Tetragonal Cs2KSH from first principles

Cs2KSH was modelled from K3TeH (Pm-3m; itself a randomly generated crystal) by replacing 66.7% of the K by Cs in an ordered pattern, then replacing Te by S.

We optimised the atoms and lattice with plane-wave PBEsol in Quantum ESPRESSO, keeping the symmetry. We then ran G0W0@PBE (ABINIT) on the result. For comparison we relaxed it with the machine-learned potential PET-OMat-S.

Computing times, on virtual CPUs of a shared server
Method | k-points | One run
PBEsol (Quantum ESPRESSO) | 5×5×5 | 2.2 min on 1 CPU
TPSS (VASP) | 5×5×5 | not given
HSE06@PBE (GPAW) | 3×3×3 | not given
G0W0@PBE (ABINIT) | 2×2×2 | not given
PET-OMat-S | n/a | under 1 s on 1 CPU
One run is the wall time to compute the 5-atom cell from scratch, at fixed geometry with those k-points, plus any analysis of its bands, orbitals and charges, which differs between methods.

A machine-learned potential finds that this structure, once disturbed, distorts and gains at least 84 meV per atom. The G0W0@PBE gap is rough, as its k-mesh is coarse. The formation energy's elemental references include the S8 molecule.

The crystal is tetragonal (P4/mmm). Its primitive cell in extended XYZ format, in Å:
5
Lattice="5.5205 0 0 0 5.5205 0 0 0 5.0996" pbc="T T T"
H 0 0 0
Cs 0 2.76 0
Cs 2.76 0 0
K 0 0 2.55
S 2.76 2.76 2.55

At 0 K, PBEsol finds it unstable, with imaginary vibration at the zone centre (down to 59i cm⁻¹).

Property | PBEsol | G0W0@PBE | PET-OMat-S
Band gap (eV) | 1.67 | 3.10 | n/a
Formation energy (eV/atom) | −0.612 | n/a | −0.565
Volume per atom (Å³) | 31.08 | n/a | 34.23
Bulk modulus (GPa) | 16 | n/a | 13
Harmonic-mean electron mass (m_e) | 0.475 | n/a | n/a

In PBEsol the gap is indirect; the valence edge is mainly S p; the conduction edge is mainly Cs d. Local-orbital LDA in the program SIESTA disagrees on the formation energy, giving −0.857 eV/atom.